Relaxed structures: Pnnm FeSe2(010) on C2/c Y2MoO6(110)

6 cells of FeSe2(010) on 2 of Y2MoO6(110), with [20-1] along [1-12]; the film is strained by +3.7% and −4.4% in the plane and +0.4% along its normal. The learned potential PET-MAD placed the film on the substrate, for up to three pairs of terminations. DFT then relaxed up to 6 Å on each side of the interface, with the rest of the substrate held and the rest of the film rigid, and the same atoms of each slab alone.

The interface (48 Fe, 24 Mo, 144 O, 96 Se and 48 Y atoms), relaxed in r2SCAN+rVV10:
360
Lattice="2.7822 9.4926 0 -10.6698 0 0 0 0 67.2" pbc="T T F"
O -6.067 0.042 7.629
O -0.732 0.042 7.629
O -5.58 8.563 8.902
O -0.245 8.563 8.902
Mo -7.014 0.222 9.011
Mo -1.679 0.222 9.011
O -7.517 1.96 9.146
O -2.182 1.96 9.146
O -4.858 2.306 9.75
O 0.477 2.306 9.75
Y -6.689 3.81 10.079
Y -1.354 3.81 10.079
O -7.589 5.721 10.341
O -2.254 5.721 10.341
O -3.214 9.162 10.437
O 2.121 9.162 10.437
Y -6.764 7.723 10.667
Y -1.43 7.723 10.667
O -8.583 0.474 11.298
O -3.248 0.474 11.298
Mo -9.449 2.05 11.3
Mo -4.114 2.05 11.3
O -8.092 3.228 11.681
O -2.757 3.228 11.681
O -5.285 3.982 11.695
O 0.05 3.982 11.695
O -5.196 7.279 12.121
O 0.139 7.279 12.121
Y -3.727 5.585 12.238
Y 1.608 5.585 12.238
O -5.329 1.558 12.551
O 0.006 1.558 12.551
O -7.875 7.543 12.615
O -2.541 7.543 12.615
Y -4.002 9.137 12.71
Y 1.333 9.137 12.71
Y -6.271 3.428 13.703
Y -0.936 3.428 13.703
O -7.791 1.56 13.803
O -2.456 1.56 13.803
O -7.716 5.009 13.878
O -2.381 5.009 13.878
O -5.04 5.25 14.185
O 0.295 5.25 14.185
Y -6.437 6.965 14.179
Y -1.102 6.965 14.179
O -5.04 8.705 14.671
O 0.295 8.705 14.671
O -7.62 9.393 14.768
O -2.285 9.393 14.768
Mo -9.002 1.016 15.039
Mo -3.667 1.016 15.039
O -9.817 2.619 15.123
O -4.483 2.619 15.123
Y -8.94 4.89 15.76
Y -3.605 4.89 15.76
O -7.15 3.265 16.035
O -1.815 3.265 16.035
O -7.838 6.862 15.978
O -2.503 6.862 15.978
Y -3.772 8.601 16.478
Y 1.563 8.601 16.478
O -8.361 0.779 16.694
O -3.026 0.779 16.694
O -5.259 6.725 16.66
O 0.076 6.725 16.66
O -5.693 1.174 17.251
O -0.358 1.174 17.251
O -5.108 4.162 17.469
O 0.227 4.162 17.469
Mo -6.335 2.814 17.574
Mo -1 2.814 17.574
Mo -6.658 6.612 17.802
Mo -1.323 6.612 17.802
O -7.885 5.264 17.907
O -2.55 5.264 17.907
O -7.3 8.252 18.125
O -1.965 8.252 18.125
O -7.734 2.701 18.717
O -2.399 2.701 18.717
O -4.632 8.647 18.683
O 0.703 8.647 18.683
Y -9.221 0.825 18.899
Y -3.886 0.825 18.899
O -5.843 6.161 19.342
O -0.508 6.161 19.342
O -5.155 2.564 19.398
O 0.18 2.564 19.398
Y -4.053 4.536 19.616
Y 1.282 4.536 19.616
O -8.51 6.807 20.253
O -3.175 6.807 20.253
Mo -3.991 8.409 20.337
Mo 1.344 8.409 20.337
O -5.373 0.032 20.609
O -0.039 0.032 20.609
O -7.953 0.72 20.705
O -2.618 0.72 20.705
Y -6.554 2.458 21.203
Y -1.219 2.458 21.203
O -7.936 4.183 21.182
O -2.601 4.183 21.182
O -5.269 4.416 21.51
O 0.066 4.416 21.51
O -5.218 7.864 21.575
O 0.117 7.864 21.575
Y -6.72 6.01 21.696
Y -1.385 6.01 21.696
Y -9.055 0.274 22.638
Y -3.72 0.274 22.638
O -5.171 1.868 22.824
O 0.163 1.868 22.824
O -7.775 7.912 22.759
O -2.44 7.912 22.759
Y -9.221 3.826 23.131
Y -3.886 3.826 23.131
O -7.839 2.1 23.152
O -2.504 2.1 23.152
O -7.822 5.563 23.629
O -2.487 5.563 23.629
O -5.067 6.251 23.725
O 0.268 6.251 23.725
Mo -3.667 7.367 23.997
Mo 1.668 7.367 23.997
O -4.483 8.97 24.081
O 0.852 8.97 24.081
Y -6.388 1.748 24.718
Y -1.053 1.748 24.718
O -5.286 3.72 24.936
O 0.049 3.72 24.936
O -9.932 0.123 24.992
O -4.597 0.123 24.992
Y -6.554 5.459 25.435
Y -1.219 5.459 25.435
O -8.041 3.583 25.617
O -2.706 3.583 25.617
O -8.361 7.129 25.651
O -3.026 7.129 25.651
O -5.693 7.525 26.209
O -0.358 7.525 26.209
O -7.89 1.02 26.427
O -2.555 1.02 26.427
Mo -6.335 9.164 26.532
Mo -1 9.164 26.532
Mo -9.44 3.47 26.76
Mo -4.105 3.47 26.76
O -5.333 2.122 26.865
O 0.002 2.122 26.865
O -4.747 5.11 27.083
O 0.588 5.11 27.083
O -7.414 5.505 27.64
O -2.079 5.505 27.64
O -7.734 9.051 27.674
O -2.399 9.051 27.674
Y -3.886 7.175 27.856
Y 1.448 7.175 27.856
O -8.625 3.019 28.299
O -3.29 3.019 28.299
O -5.155 8.915 28.356
O 0.18 8.915 28.356
Y -6.835 1.394 28.574
Y -1.5 1.394 28.574
O -5.958 3.665 29.211
O -0.623 3.665 29.211
Mo -6.773 5.267 29.295
Mo -1.438 5.267 29.295
O -5.374 6.383 29.566
O -0.039 6.383 29.566
O -7.953 7.071 29.663
O -2.618 7.071 29.663
Y -1.241 8.836 30.126
O -0.069 1.042 30.159
O -5.417 1.057 30.16
Y -6.559 8.815 30.172
O -2.737 1.276 30.435
O -8.074 1.262 30.457
O -7.989 4.719 30.529
O -2.672 4.721 30.506
Y -9.507 2.856 30.655
Y -4.174 2.855 30.662
Y -3.671 6.638 31.598
Y 1.678 6.635 31.597
O 0.225 8.249 31.661
O -5.095 4.718 31.808
O 0.187 4.721 31.761
O -5.148 8.215 31.764
Y -6.745 0.712 32.111
Y -1.378 0.726 32.08
O -7.815 8.506 32.234
O -2.485 8.518 32.169
O -2.361 3.01 32.629
O -5.183 2.296 32.682
O 0.167 2.312 32.671
O -7.7 3.038 32.673
O -1.892 5.827 32.94
Mo -6.354 4.248 33.034
Mo -1.03 4.225 33.01
O -7.153 5.865 32.964
Y -0.878 8.109 33.549
Y -6.26 8.048 33.694
O -2.831 0.567 33.938
O 0.866 6.652 33.852
O -8.211 0.549 33.971
O -4.37 6.734 34.057
Y -9.127 2.433 34.325
Y -3.797 2.419 34.308
O -0.199 4.07 34.536
O -5.56 4.068 34.568
O -2.787 4.29 34.9
O -8.206 4.381 34.929
Mo -3.175 6.012 35.224
Mo -8.894 5.99 35.272
O -1.756 7.038 35.321
O -7.543 7.1 35.488
O 0.749 5.864 36.689
O -3.728 5.98 36.865
Se -1.51 3.721 37.725
Se -8.609 3.592 37.785
Se -5.095 3.652 37.782
Se -5.493 8.61 37.772
Se -1.91 8.664 37.808
Se 1.637 8.683 37.784
Fe 0.293 5.109 38.514
Fe -3.358 5.122 38.582
Fe -6.503 0.344 38.692
Fe -10.053 0.362 38.684
Fe -2.936 0.374 38.695
Fe -6.868 5.043 38.662
Se -1.598 6.508 39.188
Se -4.799 1.781 39.334
Se -1.236 1.83 39.303
Se -8.687 6.496 39.263
Se -5.21 6.481 39.303
Se -8.339 1.757 39.351
Se -6.76 4.128 40.721
Se -3.202 4.147 40.682
Se 0.339 4.159 40.664
Se -7.151 8.886 40.703
Se -3.592 8.866 40.701
Se -0.028 8.883 40.698
Fe -1.365 2.803 41.447
Fe -5.31 7.519 41.434
Fe -1.741 7.522 41.411
Fe 1.815 7.518 41.425
Fe -8.482 2.793 41.457
Fe -4.916 2.792 41.457
Se -10.19 1.427 42.205
Se -6.625 1.417 42.209
Se -3.063 1.424 42.203
Se -3.447 6.15 42.179
Se -7.012 6.157 42.2
Se 0.104 6.15 42.172
Se -8.596 3.787 43.566
Se -5.039 3.787 43.566
Se -1.483 3.787 43.566
Se -5.427 8.533 43.566
Se -1.87 8.533 43.566
Se 1.687 8.533 43.566
Fe -10.057 0.408 44.321
Fe -6.5 0.408 44.321
Fe -2.944 0.408 44.321
Fe -6.888 5.155 44.321
Fe -3.331 5.155 44.321
Fe 0.225 5.155 44.321
Se -8.347 1.776 45.076
Se -4.79 1.776 45.076
Se -1.234 1.776 45.076
Se -8.734 6.522 45.076
Se -5.178 6.522 45.076
Se -1.621 6.522 45.076
Se -6.763 4.148 46.449
Se -3.206 4.148 46.449
Se 0.35 4.148 46.449
Se -7.15 8.895 46.449
Se -3.593 8.895 46.449
Se -0.037 8.895 46.449
Fe -8.472 2.781 47.206
Fe -4.915 2.781 47.206
Fe -1.359 2.781 47.206
Fe -5.302 7.527 47.206
Fe -1.746 7.527 47.206
Fe 1.811 7.527 47.206
Se -10.181 1.413 47.96
Se -6.625 1.413 47.96
Se -3.068 1.413 47.96
Se -7.012 6.159 47.96
Se -3.455 6.159 47.96
Se 0.101 6.159 47.96
Se -8.596 3.787 49.333
Se -5.039 3.787 49.333
Se -1.483 3.787 49.333
Se -5.427 8.533 49.333
Se -1.87 8.533 49.333
Se 1.687 8.533 49.333
Fe -10.057 0.408 50.089
Fe -6.5 0.408 50.089
Fe -2.944 0.408 50.089
Fe -6.888 5.155 50.089
Fe -3.331 5.155 50.089
Fe 0.225 5.155 50.089
Se -8.347 1.776 50.843
Se -4.79 1.776 50.843
Se -1.234 1.776 50.843
Se -8.734 6.522 50.843
Se -5.178 6.522 50.843
Se -1.621 6.522 50.843
Se -6.763 4.148 52.217
Se -3.206 4.148 52.217
Se 0.35 4.148 52.217
Se -7.15 8.895 52.217
Se -3.593 8.895 52.217
Se -0.037 8.895 52.217
Fe -8.472 2.781 52.973
Fe -4.915 2.781 52.973
Fe -1.359 2.781 52.973
Fe -5.302 7.527 52.973
Fe -1.746 7.527 52.973
Fe 1.811 7.527 52.973
Se -10.181 1.413 53.727
Se -6.625 1.413 53.727
Se -3.068 1.413 53.727
Se -7.012 6.159 53.727
Se -3.455 6.159 53.727
Se 0.101 6.159 53.727
Se -8.602 3.785 55.096
Se -5.045 3.785 55.096
Se -1.489 3.785 55.096
Se -5.433 8.531 55.096
Se -1.876 8.531 55.096
Se 1.681 8.531 55.096
Fe -10.063 0.414 55.847
Fe -6.506 0.414 55.847
Fe -2.95 0.414 55.847
Fe -6.894 5.16 55.847
Fe -3.337 5.16 55.847
Fe 0.22 5.16 55.847
Se -8.345 1.761 56.603
Se -4.788 1.761 56.603
Se -1.231 1.761 56.603
Se -8.732 6.507 56.603
Se -5.175 6.507 56.603
Se -1.619 6.507 56.603
Se -6.747 4.148 58.033
Se -3.19 4.148 58.033
Se 0.367 4.148 58.033
Se -7.134 8.894 58.033
Se -3.577 8.894 58.033
Se -0.021 8.894 58.033
Fe -8.437 2.684 58.617
Fe -4.88 2.684 58.617
Fe -1.323 2.684 58.617
Fe -5.267 7.43 58.617
Fe -1.711 7.43 58.617
Fe 1.846 7.43 58.617
Se -10.195 1.418 59.531
Se -6.638 1.418 59.531
Se -3.082 1.418 59.531
Se -7.026 6.164 59.531
Se -3.469 6.164 59.531
Se 0.088 6.164 59.531

The strained slab of Pnnm FeSe2(010) alone (48 Fe and 96 Se atoms), relaxed in r2SCAN+rVV10:
144
Lattice="2.7822 9.4926 0 -10.6698 0 0 0 0 35.84" pbc="T T F"
Se -8.66 3.824 7.041
Se -5.103 3.824 7.041
Se -1.547 3.824 7.041
Se -5.491 8.57 7.041
Se -1.934 8.57 7.041
Se 1.622 8.57 7.041
Fe -10.066 0.343 7.938
Fe -6.51 0.343 7.938
Fe -2.953 0.343 7.939
Fe -6.897 5.089 7.938
Fe -3.34 5.089 7.939
Fe 0.217 5.089 7.938
Se -8.362 1.778 8.546
Se -4.806 1.778 8.546
Se -1.249 1.778 8.546
Se -8.749 6.524 8.546
Se -5.193 6.524 8.546
Se -1.636 6.524 8.546
Se -6.776 4.147 9.971
Se -3.22 4.147 9.971
Se 0.337 4.147 9.971
Se -7.164 8.893 9.971
Se -3.607 8.893 9.971
Se -0.05 8.893 9.971
Fe -8.491 2.797 10.708
Fe -4.935 2.797 10.708
Fe -1.378 2.797 10.708
Fe -5.322 7.544 10.707
Fe -1.765 7.543 10.707
Fe 1.791 7.543 10.707
Se -10.197 1.426 11.468
Se -6.641 1.426 11.468
Se -3.084 1.426 11.468
Se -7.027 6.173 11.468
Se -3.471 6.173 11.468
Se 0.085 6.173 11.468
Se -8.614 3.795 12.838
Se -5.058 3.795 12.838
Se -1.501 3.795 12.838
Se -5.445 8.541 12.838
Se -1.888 8.541 12.838
Se 1.668 8.541 12.838
Fe -10.075 0.417 13.593
Fe -6.519 0.417 13.593
Fe -2.962 0.417 13.593
Fe -6.906 5.163 13.593
Fe -3.349 5.163 13.593
Fe 0.207 5.163 13.593
Se -8.366 1.784 14.348
Se -4.809 1.784 14.348
Se -1.252 1.784 14.348
Se -8.753 6.531 14.348
Se -5.196 6.531 14.348
Se -1.64 6.531 14.348
Se -6.781 4.157 15.721
Se -3.225 4.157 15.721
Se 0.332 4.157 15.721
Se -7.168 8.903 15.721
Se -3.612 8.903 15.721
Se -0.055 8.903 15.721
Fe -8.49 2.789 16.477
Fe -4.934 2.789 16.477
Fe -1.377 2.789 16.477
Fe -5.321 7.535 16.477
Fe -1.764 7.535 16.477
Fe 1.792 7.535 16.477
Se -10.2 1.421 17.232
Se -6.643 1.421 17.232
Se -3.087 1.421 17.232
Se -7.031 6.168 17.232
Se -3.474 6.168 17.232
Se 0.083 6.168 17.232
Se -8.614 3.795 18.605
Se -5.058 3.795 18.605
Se -1.501 3.795 18.605
Se -5.445 8.541 18.605
Se -1.888 8.541 18.605
Se 1.668 8.541 18.605
Fe -10.075 0.417 19.361
Fe -6.519 0.417 19.361
Fe -2.962 0.417 19.361
Fe -6.906 5.163 19.361
Fe -3.349 5.163 19.361
Fe 0.207 5.163 19.361
Se -8.366 1.784 20.115
Se -4.809 1.784 20.115
Se -1.252 1.784 20.115
Se -8.753 6.531 20.115
Se -5.196 6.531 20.115
Se -1.64 6.531 20.115
Se -6.781 4.157 21.489
Se -3.225 4.157 21.489
Se 0.332 4.157 21.489
Se -7.168 8.903 21.489
Se -3.612 8.903 21.489
Se -0.055 8.903 21.489
Fe -8.49 2.789 22.245
Fe -4.934 2.789 22.245
Fe -1.377 2.789 22.245
Fe -5.321 7.535 22.245
Fe -1.764 7.535 22.245
Fe 1.792 7.535 22.245
Se -10.2 1.421 22.999
Se -6.643 1.421 22.999
Se -3.087 1.421 22.999
Se -7.031 6.168 22.999
Se -3.474 6.168 22.999
Se 0.083 6.168 22.999
Se -8.62 3.793 24.368
Se -5.064 3.793 24.368
Se -1.507 3.793 24.368
Se -5.451 8.539 24.368
Se -1.894 8.539 24.368
Se 1.662 8.539 24.368
Fe -10.081 0.422 25.119
Fe -6.525 0.422 25.119
Fe -2.968 0.422 25.119
Fe -6.912 5.168 25.119
Fe -3.355 5.168 25.119
Fe 0.201 5.168 25.119
Se -8.363 1.769 25.875
Se -4.806 1.769 25.875
Se -1.25 1.769 25.875
Se -8.75 6.516 25.875
Se -5.194 6.516 25.875
Se -1.637 6.516 25.875
Se -6.765 4.156 27.305
Se -3.208 4.156 27.305
Se 0.348 4.156 27.305
Se -7.152 8.902 27.305
Se -3.596 8.902 27.305
Se -0.039 8.902 27.305
Fe -8.455 2.692 27.889
Fe -4.899 2.692 27.889
Fe -1.342 2.692 27.889
Fe -5.286 7.439 27.889
Fe -1.729 7.439 27.889
Fe 1.827 7.439 27.889
Se -10.213 1.426 28.803
Se -6.657 1.426 28.803
Se -3.1 1.426 28.803
Se -7.044 6.172 28.803
Se -3.487 6.172 28.803
Se 0.069 6.172 28.803

The interface (48 Fe, 24 Mo, 144 O, 96 Se and 48 Y atoms), relaxed in r2SCAN+rVV10:
360
Lattice="2.7822 9.4926 0 -10.6698 0 0 0 0 67.2" pbc="T T F"
O -4.233 6.336 7.117
O 1.102 6.336 7.117
O -7.689 4.638 8.248
O -2.354 4.638 8.248
Mo -8.709 6.09 8.546
Mo -3.374 6.09 8.546
O -7.83 7.618 8.857
O -2.495 7.618 8.857
O -4.77 2.145 9.7
O 0.565 2.145 9.7
O -4.786 5.852 9.784
O 0.549 5.852 9.784
Y -6.284 4.056 9.926
Y -0.949 4.056 9.926
O -7.418 5.647 10.7
O -2.083 5.647 10.7
Y -6.441 7.567 10.67
Y -1.106 7.567 10.67
O -8.43 0.332 11.101
O -3.095 0.332 11.101
Mo -9.295 1.951 11.232
Mo -3.96 1.951 11.232
O -7.794 2.977 11.358
O -2.459 2.977 11.358
O -4.996 3.776 11.761
O 0.339 3.776 11.761
Y -3.711 5.587 12.183
Y 1.623 5.587 12.183
O -5.056 7.307 12.291
O 0.279 7.307 12.291
O -5.171 1.38 12.494
O 0.164 1.38 12.494
O -7.74 7.685 12.452
O -2.405 7.685 12.452
Y -3.948 9.163 12.798
Y 1.387 9.163 12.798
Y -6.224 3.4 13.613
Y -0.889 3.4 13.613
O -7.796 1.577 13.759
O -2.461 1.577 13.759
O -7.7 4.988 13.819
O -2.365 4.988 13.819
Y -6.427 6.944 14.143
Y -1.092 6.944 14.143
O -5.051 5.224 14.175
O 0.284 5.224 14.175
O -5.04 8.705 14.649
O 0.295 8.705 14.649
O -7.62 9.393 14.745
O -2.285 9.393 14.745
Mo -9.002 1.016 15.017
Mo -3.667 1.016 15.017
O -9.817 2.619 15.101
O -4.483 2.619 15.101
Y -8.94 4.89 15.738
Y -3.605 4.89 15.738
O -7.15 3.265 16.012
O -1.815 3.265 16.012
O -7.838 6.862 15.956
O -2.503 6.862 15.956
Y -3.772 8.601 16.455
Y 1.563 8.601 16.455
O -5.259 6.725 16.637
O 0.076 6.725 16.637
O -8.361 0.779 16.671
O -3.026 0.779 16.671
O -5.693 1.174 17.229
O -0.358 1.174 17.229
O -5.108 4.162 17.447
O 0.227 4.162 17.447
Mo -6.335 2.814 17.552
Mo -1 2.814 17.552
Mo -6.658 6.612 17.78
Mo -1.323 6.612 17.78
O -7.885 5.264 17.884
O -2.55 5.264 17.884
O -7.3 8.252 18.103
O -1.965 8.252 18.103
O -7.734 2.701 18.694
O -2.399 2.701 18.694
O -4.632 8.647 18.66
O 0.703 8.647 18.66
Y -9.221 0.825 18.876
Y -3.886 0.825 18.876
O -5.843 6.161 19.319
O -0.508 6.161 19.319
O -5.155 2.564 19.376
O 0.18 2.564 19.376
Y -4.053 4.536 19.594
Y 1.282 4.536 19.594
O -8.51 6.807 20.231
O -3.175 6.807 20.231
Mo -3.991 8.409 20.315
Mo 1.344 8.409 20.315
O -5.373 0.032 20.586
O -0.039 0.032 20.586
O -7.953 0.72 20.683
O -2.618 0.72 20.683
Y -6.554 2.458 21.18
Y -1.219 2.458 21.18
O -7.936 4.183 21.16
O -2.601 4.183 21.16
O -5.269 4.416 21.488
O 0.066 4.416 21.488
O -5.218 7.864 21.552
O 0.117 7.864 21.552
Y -6.72 6.01 21.673
Y -1.385 6.01 21.673
Y -9.055 0.274 22.616
Y -3.72 0.274 22.616
O -7.775 7.912 22.737
O -2.44 7.912 22.737
O -5.171 1.868 22.801
O 0.163 1.868 22.801
O -7.839 2.1 23.129
O -2.504 2.1 23.129
Y -9.221 3.826 23.109
Y -3.886 3.826 23.109
O -7.822 5.563 23.606
O -2.487 5.563 23.606
O -5.067 6.251 23.703
O 0.268 6.251 23.703
Mo -3.667 7.367 23.974
Mo 1.668 7.367 23.974
O -4.483 8.97 24.058
O 0.852 8.97 24.058
Y -6.388 1.748 24.695
Y -1.053 1.748 24.695
O -5.286 3.72 24.913
O 0.049 3.72 24.913
O -9.932 0.123 24.97
O -4.597 0.123 24.97
Y -6.554 5.459 25.413
Y -1.219 5.459 25.413
O -8.041 3.583 25.595
O -2.706 3.583 25.595
O -8.361 7.129 25.628
O -3.026 7.129 25.628
O -5.693 7.525 26.186
O -0.358 7.525 26.186
O -7.89 1.02 26.404
O -2.555 1.02 26.404
Mo -6.335 9.164 26.509
Mo -1 9.164 26.509
Mo -9.44 3.47 26.737
Mo -4.105 3.47 26.737
O -5.333 2.122 26.842
O 0.002 2.122 26.842
O -4.747 5.11 27.06
O 0.588 5.11 27.06
O -7.414 5.505 27.618
O -2.079 5.505 27.618
O -7.734 9.051 27.652
O -2.399 9.051 27.652
Y -3.886 7.175 27.834
Y 1.448 7.175 27.834
O -8.625 3.019 28.277
O -3.29 3.019 28.277
O -5.155 8.915 28.333
O 0.18 8.915 28.333
Y -6.835 1.394 28.551
Y -1.5 1.394 28.551
O -5.958 3.665 29.189
O -0.623 3.665 29.189
Mo -6.773 5.267 29.272
Mo -1.438 5.267 29.272
O -5.374 6.383 29.544
O -0.039 6.383 29.544
O -7.953 7.071 29.64
O -2.618 7.071 29.64
O -5.395 1.043 30.125
O -0.059 1.054 30.111
Y -6.574 8.825 30.113
Y -1.218 8.818 30.146
O -8.087 1.301 30.465
O -2.748 1.291 30.479
O -7.983 4.707 30.537
Y -9.559 2.905 30.635
O -2.639 4.702 30.552
Y -4.216 2.885 30.675
Y -3.684 6.607 31.494
Y 1.635 6.601 31.483
O -5.211 4.852 31.81
O 0.093 4.889 31.8
O -5.231 8.112 31.806
O 0.093 8.089 31.847
O -7.926 8.467 31.985
Y -6.722 0.693 32.051
Y -1.381 0.696 32.088
O -2.577 8.473 32.05
O -0.092 2.5 32.505
O -5.399 2.438 32.581
O -7.933 3.278 32.914
O -2.622 3.273 32.973
Mo -1.13 4.312 33.049
Mo -6.433 4.305 33.065
O -7.288 5.929 33.178
O -1.981 5.938 33.187
Y -6.523 8.177 33.574
Y -1.174 8.18 33.644
O -8.218 0.604 33.692
O -2.932 0.598 33.667
Y -9.457 2.296 34.335
Y -4.138 2.191 34.427
O -0.206 0.454 34.474
O -5.625 4.118 34.596
O -0.312 4.123 34.582
O -5.519 0.353 34.766
O -5.163 8.127 35.324
O 0.404 8.072 35.359
Mo -7.182 0.242 35.627
Mo -1.605 0.148 35.675
O -7.964 1.853 35.857
O -2.712 1.489 36.052
O 2.079 9.432 37.172
O -4.184 9.451 37.34
Se -9.514 2.824 38.301
Se -5.873 2.802 38.299
Se -6.331 7.411 38.252
Se -2.693 7.375 38.313
Se -2.377 2.884 38.428
Se 0.743 7.322 38.373
Fe 2.502 8.784 39.039
Fe -4.509 8.793 39.071
Fe -7.714 4.048 39.2
Fe -4.179 4.066 39.236
Fe -0.988 8.739 39.228
Fe -0.602 4.048 39.252
Se -9.203 0.711 39.691
Se -5.598 0.71 39.803
Se -2.099 0.699 39.813
Se -6.037 5.517 39.821
Se -2.459 5.492 39.866
Se 1.101 5.463 39.887
Se -7.606 3.076 41.219
Se -0.493 3.069 41.249
Se -4.453 7.85 41.21
Se -7.999 7.853 41.196
Se -4.059 3.098 41.251
Se -0.878 7.828 41.273
Fe -9.323 1.725 41.944
Fe -5.764 1.725 41.965
Fe -2.209 1.722 41.978
Fe -6.16 6.494 41.979
Fe -2.607 6.495 41.996
Fe 0.97 6.483 42.004
Se -7.476 0.351 42.707
Se -3.915 0.362 42.74
Se -0.355 0.35 42.71
Se -7.853 5.114 42.735
Se -4.314 5.124 42.742
Se -0.745 5.112 42.748
Se -9.444 2.734 44.103
Se -5.888 2.734 44.103
Se -2.331 2.734 44.103
Se -6.275 7.481 44.103
Se -2.718 7.481 44.103
Se 0.838 7.481 44.103
Fe -7.736 4.102 44.858
Fe -4.18 4.102 44.858
Fe -0.623 4.102 44.858
Fe -4.567 8.849 44.858
Fe -1.01 8.849 44.858
Fe 2.546 8.849 44.858
Se -9.196 0.724 45.613
Se -5.639 0.724 45.613
Se -2.083 0.724 45.613
Se -6.026 5.47 45.613
Se -2.47 5.47 45.613
Se 1.087 5.47 45.613
Se -7.611 3.096 46.986
Se -4.055 3.096 46.986
Se -0.498 3.096 46.986
Se -7.998 7.842 46.986
Se -4.442 7.842 46.986
Se -0.885 7.842 46.986
Fe -9.32 1.728 47.742
Fe -5.764 1.728 47.742
Fe -2.207 1.728 47.742
Fe -6.151 6.474 47.742
Fe -2.594 6.474 47.742
Fe 0.962 6.474 47.742
Se -7.473 0.361 48.497
Se -3.917 0.361 48.497
Se -0.36 0.361 48.497
Se -7.861 5.107 48.497
Se -4.304 5.107 48.497
Se -0.748 5.107 48.497
Se -9.444 2.734 49.87
Se -5.888 2.734 49.87
Se -2.331 2.734 49.87
Se -6.275 7.481 49.87
Se -2.718 7.481 49.87
Se 0.838 7.481 49.87
Fe -7.736 4.102 50.626
Fe -4.18 4.102 50.626
Fe -0.623 4.102 50.626
Fe -4.567 8.849 50.626
Fe -1.01 8.849 50.626
Fe 2.546 8.849 50.626
Se -9.196 0.724 51.38
Se -5.639 0.724 51.38
Se -2.083 0.724 51.38
Se -6.026 5.47 51.38
Se -2.47 5.47 51.38
Se 1.087 5.47 51.38
Se -7.611 3.096 52.754
Se -4.055 3.096 52.754
Se -0.498 3.096 52.754
Se -7.998 7.842 52.754
Se -4.442 7.842 52.754
Se -0.885 7.842 52.754
Fe -9.32 1.728 53.51
Fe -5.764 1.728 53.51
Fe -2.207 1.728 53.51
Fe -6.151 6.474 53.51
Fe -2.594 6.474 53.51
Fe 0.962 6.474 53.51
Se -7.473 0.361 54.264
Se -3.917 0.361 54.264
Se -0.36 0.361 54.264
Se -7.861 5.107 54.264
Se -4.304 5.107 54.264
Se -0.748 5.107 54.264
Se -9.45 2.732 55.633
Se -5.894 2.732 55.633
Se -2.337 2.732 55.633
Se -6.281 7.479 55.633
Se -2.724 7.479 55.633
Se 0.832 7.479 55.633
Fe -7.742 4.108 56.384
Fe -4.185 4.108 56.384
Fe -0.629 4.108 56.384
Fe -4.573 8.854 56.384
Fe -1.016 8.854 56.384
Fe 2.541 8.854 56.384
Se -9.193 0.709 57.139
Se -5.637 0.709 57.139
Se -2.08 0.709 57.139
Se -6.024 5.455 57.139
Se -2.467 5.455 57.139
Se 1.089 5.455 57.139
Se -7.595 3.095 58.57
Se -4.039 3.095 58.57
Se -0.482 3.095 58.57
Se -7.982 7.842 58.57
Se -4.426 7.842 58.57
Se -0.869 7.842 58.57
Fe -9.285 1.632 59.154
Fe -5.729 1.632 59.154
Fe -2.172 1.632 59.154
Fe -6.116 6.378 59.154
Fe -2.559 6.378 59.154
Fe 0.997 6.378 59.154
Se -7.487 0.365 60.068
Se -3.93 0.365 60.068
Se -0.374 0.365 60.068
Se -7.874 5.112 60.068
Se -4.318 5.112 60.068
Se -0.761 5.112 60.068
